Relaxed structures from a DFT study of CH3CHNCH3 adsorbed on Cu(111)

They can include metastable forms and reference structures, such as a clean host or a free molecule. Learned potentials proposed many of the starting structures, and made any amorphous part.

A slab (C3Cu64H7N), relaxed in rev-vdW-DF2 with the first 32 atoms held:
75
Lattice="10.2041 0 0 -5.102 8.837 0 0 0 25" pbc="T T F"
Cu 1.276 0.736 6
Cu 3.826 0.736 6
Cu 6.378 0.736 6
Cu 8.929 0.736 6
Cu 0 2.946 6
Cu 2.551 2.946 6
Cu 5.102 2.946 6
Cu 7.653 2.946 6
Cu -1.276 5.155 6
Cu 1.275 5.155 6
Cu 3.826 5.155 6
Cu 6.378 5.155 6
Cu -2.551 7.364 6
Cu 0 7.364 6
Cu 2.551 7.364 6
Cu 5.102 7.364 6
Cu 0 0 8.083
Cu 2.551 0 8.083
Cu 5.102 0 8.083
Cu 7.653 0 8.083
Cu -1.276 2.209 8.083
Cu 1.275 2.209 8.083
Cu 3.826 2.209 8.083
Cu 6.378 2.209 8.083
Cu -2.551 4.418 8.083
Cu 0 4.418 8.083
Cu 2.551 4.418 8.083
Cu 5.102 4.418 8.083
Cu -3.827 6.628 8.083
Cu -1.276 6.628 8.083
Cu 1.276 6.628 8.083
Cu 3.826 6.628 8.083
Cu 5.069 1.497 10.132
Cu 7.62 1.496 10.133
Cu -1.309 3.699 10.138
Cu 1.244 3.703 10.143
Cu 3.792 3.7 10.145
Cu 6.34 3.705 10.141
Cu -2.587 5.907 10.138
Cu -0.034 5.908 10.146
Cu 2.517 5.909 10.149
Cu 5.07 5.91 10.145
Cu -1.31 8.118 10.135
Cu 1.243 8.12 10.143
Cu 3.795 8.116 10.141
Cu -0.009 1.481 10.189
Cu 2.491 1.482 10.189
Cu -3.864 8.148 10.192
Cu 3.813 0.76 12.157
Cu 6.335 0.761 12.199
Cu 8.865 0.752 12.164
Cu -0.043 2.993 12.185
Cu 2.512 2.985 12.198
Cu 5.063 2.97 12.205
Cu 7.607 2.976 12.188
Cu -1.317 5.178 12.211
Cu 1.234 5.183 12.216
Cu 3.785 5.177 12.216
Cu 6.336 5.176 12.211
Cu -2.579 7.365 12.174
Cu -0.034 7.383 12.2
Cu 2.505 7.385 12.209
Cu 5.05 7.371 12.2
Cu 1.224 0.757 12.498
H -1.05 1.871 14.39
N 1.382 0.662 14.58
H 3.446 1.058 14.684
H -2.088 8.173 14.689
H 8.705 0.23 14.898
C 2.72 0.326 15.073
C 9.254 1.138 15.212
C 0.472 0.813 15.473
H 8.766 1.536 16.111
H 2.759 0.32 16.176
H 0.764 0.678 16.529

A slab (C3Cu64H7N), relaxed in rev-vdW-DF2 with the first 32 atoms held:
75
Lattice="10.2041 0 0 -5.102 8.837 0 0 0 25" pbc="T T F"
Cu 1.276 0.736 6
Cu 3.826 0.736 6
Cu 6.378 0.736 6
Cu 8.929 0.736 6
Cu 0 2.946 6
Cu 2.551 2.946 6
Cu 5.102 2.946 6
Cu 7.653 2.946 6
Cu -1.276 5.155 6
Cu 1.275 5.155 6
Cu 3.826 5.155 6
Cu 6.378 5.155 6
Cu -2.551 7.364 6
Cu 0 7.364 6
Cu 2.551 7.364 6
Cu 5.102 7.364 6
Cu 0 0 8.083
Cu 2.551 0 8.083
Cu 5.102 0 8.083
Cu 7.653 0 8.083
Cu -1.276 2.209 8.083
Cu 1.275 2.209 8.083
Cu 3.826 2.209 8.083
Cu 6.378 2.209 8.083
Cu -2.551 4.418 8.083
Cu 0 4.418 8.083
Cu 2.551 4.418 8.083
Cu 5.102 4.418 8.083
Cu -3.827 6.628 8.083
Cu -1.276 6.628 8.083
Cu 1.276 6.628 8.083
Cu 3.826 6.628 8.083
Cu -0.035 1.489 10.144
Cu 2.521 1.49 10.138
Cu 5.066 1.494 10.146
Cu 7.617 1.491 10.148
Cu -1.313 3.703 10.142
Cu 1.243 3.702 10.138
Cu 6.342 3.696 10.14
Cu -2.585 5.914 10.133
Cu -0.034 5.915 10.136
Cu -3.857 8.118 10.135
Cu -1.305 8.123 10.143
Cu 1.241 8.118 10.145
Cu 3.787 8.121 10.141
Cu 3.794 3.731 10.194
Cu 2.543 5.899 10.194
Cu 5.045 5.899 10.184
Cu 1.235 0.759 12.207
Cu 3.786 0.757 12.211
Cu 6.334 0.759 12.214
Cu 8.884 0.764 12.213
Cu 2.5 2.948 12.174
Cu -0.054 2.962 12.189
Cu 5.071 2.956 12.204
Cu 7.613 2.965 12.211
Cu -1.317 5.179 12.204
Cu 1.21 5.179 12.173
Cu 6.364 5.168 12.162
Cu -2.588 7.389 12.195
Cu -0.044 7.389 12.208
Cu 2.504 7.405 12.205
Cu 5.066 7.415 12.163
Cu 3.775 5.173 12.498
H 2.015 3.224 14.613
H 1.172 4.779 14.615
N 3.942 5.272 14.574
H 6.041 5.406 14.67
H 5.191 6.964 14.673
C 5.155 5.933 15.061
C 1.852 4.141 15.211
C 3.135 4.837 15.473
H 1.349 3.867 16.147
H 5.195 5.952 16.163
H 3.415 4.991 16.529

A slab (C3Cu64H7N), relaxed in rev-vdW-DF2 with the first 32 atoms held:
75
Lattice="10.2041 0 0 -5.102 8.837 0 0 0 25" pbc="T T F"
Cu 1.276 0.736 6
Cu 3.826 0.736 6
Cu 6.378 0.736 6
Cu 8.929 0.736 6
Cu 0 2.946 6
Cu 2.551 2.946 6
Cu 5.102 2.946 6
Cu 7.653 2.946 6
Cu -1.276 5.155 6
Cu 1.275 5.155 6
Cu 3.826 5.155 6
Cu 6.378 5.155 6
Cu -2.551 7.364 6
Cu 0 7.364 6
Cu 2.551 7.364 6
Cu 5.102 7.364 6
Cu 0 0 8.083
Cu 2.551 0 8.083
Cu 5.102 0 8.083
Cu 7.653 0 8.083
Cu -1.276 2.209 8.083
Cu 1.275 2.209 8.083
Cu 3.826 2.209 8.083
Cu 6.378 2.209 8.083
Cu -2.551 4.418 8.083
Cu 0 4.418 8.083
Cu 2.551 4.418 8.083
Cu 5.102 4.418 8.083
Cu -3.827 6.628 8.083
Cu -1.276 6.628 8.083
Cu 1.276 6.628 8.083
Cu 3.826 6.628 8.083
Cu 2.519 1.491 10.145
Cu 5.067 1.489 10.139
Cu 7.619 1.491 10.148
Cu -1.308 3.702 10.148
Cu 1.243 3.699 10.143
Cu 6.345 3.699 10.137
Cu -2.581 5.915 10.135
Cu -0.034 5.915 10.136
Cu -3.858 8.119 10.145
Cu -1.31 8.122 10.146
Cu 1.239 8.119 10.138
Cu 3.795 8.12 10.143
Cu -0.034 1.492 10.151
Cu 3.791 3.725 10.186
Cu 2.538 5.899 10.184
Cu 5.046 5.901 10.183
Cu 1.236 0.758 12.217
Cu 3.787 0.757 12.21
Cu 6.336 0.759 12.214
Cu 8.887 0.764 12.216
Cu 5.078 2.945 12.178
Cu -0.045 2.966 12.216
Cu 2.496 2.952 12.194
Cu 7.618 2.965 12.21
Cu -1.315 5.18 12.213
Cu 1.204 5.172 12.174
Cu 6.373 5.175 12.165
Cu -2.589 7.388 12.209
Cu -0.043 7.389 12.203
Cu 2.501 7.416 12.179
Cu 5.069 7.407 12.194
Cu 3.784 5.178 12.41
H 5.717 4.47 14.532
N 3.831 5.188 14.477
H 1.77 5.107 14.807
H 2.481 6.724 14.914
C 4.87 4.824 15.137
C 2.644 5.666 15.179
H 2.706 5.565 16.271
C 5.05 4.834 16.624
H 6.067 4.517 16.878
H 4.883 5.838 17.044
H 4.342 4.15 17.118

A slab (C3Cu64H7N), relaxed in rev-vdW-DF2 with the first 32 atoms held:
75
Lattice="10.2041 0 0 -5.102 8.837 0 0 0 25" pbc="T T F"
Cu 1.276 0.736 6
Cu 3.826 0.736 6
Cu 6.378 0.736 6
Cu 8.929 0.736 6
Cu 0 2.946 6
Cu 2.551 2.946 6
Cu 5.102 2.946 6
Cu 7.653 2.946 6
Cu -1.276 5.155 6
Cu 1.275 5.155 6
Cu 3.826 5.155 6
Cu 6.378 5.155 6
Cu -2.551 7.364 6
Cu 0 7.364 6
Cu 2.551 7.364 6
Cu 5.102 7.364 6
Cu 0 0 8.083
Cu 2.551 0 8.083
Cu 5.102 0 8.083
Cu 7.653 0 8.083
Cu -1.276 2.209 8.083
Cu 1.275 2.209 8.083
Cu 3.826 2.209 8.083
Cu 6.378 2.209 8.083
Cu -2.551 4.418 8.083
Cu 0 4.418 8.083
Cu 2.551 4.418 8.083
Cu 5.102 4.418 8.083
Cu -3.827 6.628 8.083
Cu -1.276 6.628 8.083
Cu 1.276 6.628 8.083
Cu 3.826 6.628 8.083
Cu -0.036 1.492 10.143
Cu 2.521 1.492 10.139
Cu 5.07 1.494 10.145
Cu 7.618 1.491 10.144
Cu -1.31 3.7 10.149
Cu 3.796 3.697 10.14
Cu 6.343 3.701 10.144
Cu -2.584 5.907 10.141
Cu -0.034 5.911 10.148
Cu 2.518 5.909 10.138
Cu -1.308 8.123 10.137
Cu 1.239 8.125 10.135
Cu 1.242 3.701 10.15
Cu 5.069 5.935 10.185
Cu -3.881 8.11 10.183
Cu 3.814 8.11 10.183
Cu 1.245 0.787 12.176
Cu 3.79 0.761 12.205
Cu 6.335 0.761 12.208
Cu 8.882 0.781 12.195
Cu -0.042 2.974 12.216
Cu 2.512 2.969 12.215
Cu 5.063 2.966 12.21
Cu 7.612 2.968 12.216
Cu -1.311 5.175 12.214
Cu 1.229 5.176 12.213
Cu 3.77 5.155 12.175
Cu 6.352 5.161 12.195
Cu -2.56 7.381 12.174
Cu -0.041 7.389 12.214
Cu 2.475 7.384 12.166
Cu 5.067 7.387 12.409
H 3.149 6.618 14.525
N 5.008 7.404 14.475
H -3.138 7.387 14.83
H 1.209 0.148 14.891
C 3.981 7.005 15.133
C -4.031 7.93 15.179
H -4.104 7.854 16.273
C 3.795 7.014 16.619
H 2.794 6.644 16.871
H 3.906 8.028 17.032
H 4.536 6.372 17.12

A slab (C3Cu64H7N), relaxed in rev-vdW-DF2 with the first 32 atoms held:
75
Lattice="10.2041 0 0 -5.102 8.837 0 0 0 25" pbc="T T F"
Cu 1.276 0.736 6
Cu 3.826 0.736 6
Cu 6.378 0.736 6
Cu 8.929 0.736 6
Cu 0 2.946 6
Cu 2.551 2.946 6
Cu 5.102 2.946 6
Cu 7.653 2.946 6
Cu -1.276 5.155 6
Cu 1.275 5.155 6
Cu 3.826 5.155 6
Cu 6.378 5.155 6
Cu -2.551 7.364 6
Cu 0 7.364 6
Cu 2.551 7.364 6
Cu 5.102 7.364 6
Cu 0 0 8.083
Cu 2.551 0 8.083
Cu 5.102 0 8.083
Cu 7.653 0 8.083
Cu -1.276 2.209 8.083
Cu 1.275 2.209 8.083
Cu 3.826 2.209 8.083
Cu 6.378 2.209 8.083
Cu -2.551 4.418 8.083
Cu 0 4.418 8.083
Cu 2.551 4.418 8.083
Cu 5.102 4.418 8.083
Cu -3.827 6.628 8.083
Cu -1.276 6.628 8.083
Cu 1.276 6.628 8.083
Cu 3.826 6.628 8.083
Cu 5.07 1.494 10.147
Cu 7.63 1.496 10.144
Cu 6.349 3.699 10.14
Cu -2.583 5.904 10.142
Cu -0.034 5.91 10.133
Cu 2.53 5.911 10.137
Cu 5.079 5.903 10.133
Cu -3.857 8.13 10.148
Cu -1.312 8.122 10.139
Cu 1.248 8.124 10.148
Cu 3.806 8.121 10.143
Cu -0.009 1.497 10.187
Cu 2.509 1.499 10.169
Cu -1.271 3.68 10.188
Cu 1.244 3.691 10.172
Cu 3.769 3.687 10.182
Cu 3.811 0.75 12.185
Cu 8.87 0.749 12.18
Cu 6.34 0.769 12.215
Cu 5.071 2.971 12.207
Cu 7.612 2.972 12.207
Cu -1.32 5.197 12.202
Cu 3.804 5.201 12.198
Cu 6.341 5.17 12.211
Cu 1.241 5.261 12.15
Cu -2.575 7.358 12.202
Cu -0.039 7.403 12.209
Cu 2.517 7.405 12.207
Cu 5.057 7.357 12.19
Cu 1.259 0.655 12.275
Cu -0.052 3.007 12.346
Cu 2.525 3.027 12.302
N 1.252 2.771 13.827
C 1.315 1.367 14.169
H 2.299 1.107 14.604
H 9.404 1.072 14.639
H 1.361 4.726 14.621
C 0.197 0.824 15.046
C 1.325 3.684 14.978
H -4.834 8.568 15.133
H 2.237 3.486 15.573
H 0.445 3.575 15.635
H 0.256 1.245 16.068
